Computed properties of BaCaHgSb2 (Cmc21)

BaCaHgSb2 was modelled from BaCaZnSb2 (Cmc21; itself a constructed crystal) by replacing Zn by Hg.

Method
r2SCAN: meta-GGA DFT (our DFT code), gave the structure
HSE06: hybrid DFT (VASP), at the r2SCAN geometry
PBEsol: plane-wave DFT (our DFT code), relaxed for itself

Computing times, on virtual CPUs of a shared AMD EPYC server
Method | k-points | One run
r2SCAN (our DFT code) | 7×5×7 | 3.1 min on 2 CPUs
PBEsol (our DFT code) | 7×5×7 | 2.6 min on 1 CPU
mTASK (VASP) | 7×5×7 | not given
r2SCAN+SOC (our DFT code) | 7×5×7 | 3.4 min on 6 CPUs
PBE0 (VASP) | 4×3×4 | not given
HSE06 (VASP) | 4×3×4 | not given
One run is the wall time to compute the 10-atom cell from scratch, at fixed geometry with those k-points, plus any analysis of its bands, orbitals and charges, which differs between methods.

Spin-orbit coupling is left out of the properties listed below, though the crystal holds Hg and Sb.

Structure
The crystal is orthorhombic (Cmc21). Its primitive cell in JSON:
{"lattice_angstrom": [[4.735, 0.0, 0.0], [0.0, 0.0, 7.4811], [2.3675, -9.3867, 0.0]], "species": ["Ca", "Ca", "Hg", "Hg", "Sb", "Sb", "Sb", "Sb", "Ba", "Ba"], "fractional": [[0.019, 0.7864, 0.9621], [0.981, 0.2864, 0.0379], [0.4034, 0.6266, 0.1932], [0.5966, 0.1266, 0.8068], [0.1657, 0.9974, 0.6687], [0.8343, 0.4974, 0.3313], [0.4411, 0.0085, 0.1177], [0.5589, 0.5085, 0.8823], [0.1974, 0.4791, 0.6051], [0.8026, 0.9791, 0.3949]]}

Properties
Method | Band gap (eV) | Formation energy (eV/atom) | Volume per atom (Å³) | Harmonic-mean electron mass (m_e)
r2SCAN | 0.44 | −1.001 | 33.25 | 0.143
HSE06 | 0.66 | n/a | n/a | n/a
PBEsol | 0.10 | −0.872 | 31.76 | n/a

In r2SCAN the valence edge is mainly Sb p. PBE0 typically makes a semiconductor's gap 0.5 eV too wide. The hybrid PBE0 in the program VASP disagrees on the band gap, giving 1.20 eV.

Stability
At 0 K, r2SCAN finds no imaginary vibration at the zone centre.